Relaxed crystal structures

Na3Cr3TiO8 (R-3m), relaxed in r2SCAN+U:
{"group": "R-3m", "cell": {"a": 5.914, "c": 16.247}, "sites": [["Na", "9d", 0.5, 0, 0.5], ["Cr", "9e", 0.5, 0, 0], ["Ti", "3a", 0, 0, 0], ["O", "6c", 0, 0, 0.2682], ["O", "18h", 0.1629, 0.8371, 0.0639]]}

NaCrTi2O6 (Cmmm), relaxed in r2SCAN+U:
{"group": "Cmmm", "cell": {"a": 7.079, "b": 10.174, "c": 3.056}, "sites": [["Na", "2a", 0, 0, 0], ["Cr", "2b", 0.5, 0, 0], ["Ti", "4f", 0.25, 0.25, 0.5], ["O", "4j", 0, 0.1823, 0.5], ["O", "8p", 0.1861, 0.3698, 0]]}

Na3Cr2Ti3O10 (P2/m), relaxed in r2SCAN+U:
{"group": "P2/m", "cell": {"a": 6.199, "b": 2.991, "c": 10.682, "beta": 90.18}, "sites": [["Cr", "1a", 0, 0, 0], ["Cr", "1c", 0, 0, 0.5], ["Ti", "1e", 0.5, 0.5, 0], ["Ti", "2n", 0.8221, 0.5, 0.2713], ["Na", "1h", 0.5, 0.5, 0.5], ["Na", "2m", 0.3063, 0, 0.2527], ["O", "2m", 0.6944, 0, 0.9684], ["O", "2m", 0.9522, 0, 0.1827], ["O", "2n", 0.5706, 0.5, 0.1822], ["O", "2n", 0.101, 0.5, 0.3887], ["O", "2m", 0.7307, 0, 0.3906]]}

Na3Cr2Ti3O10 (P2/m), relaxed in r2SCAN+U:
{"group": "P2/m", "cell": {"a": 6.29, "b": 2.971, "c": 10.79, "beta": 88.71}, "sites": [["Cr", "1a", 0, 0, 0], ["Ti", "1c", 0, 0, 0.5], ["Cr", "1e", 0.5, 0.5, 0], ["Ti", "2n", 0.8025, 0.5, 0.2629], ["Na", "1h", 0.5, 0.5, 0.5], ["Na", "2m", 0.2935, 0, 0.2383], ["O", "2m", 0.6993, 0, 0.9699], ["O", "2m", 0.9443, 0, 0.1846], ["O", "2n", 0.5595, 0.5, 0.1914], ["O", "2n", 0.1121, 0.5, 0.3973], ["O", "2m", 0.7406, 0, 0.3953]]}
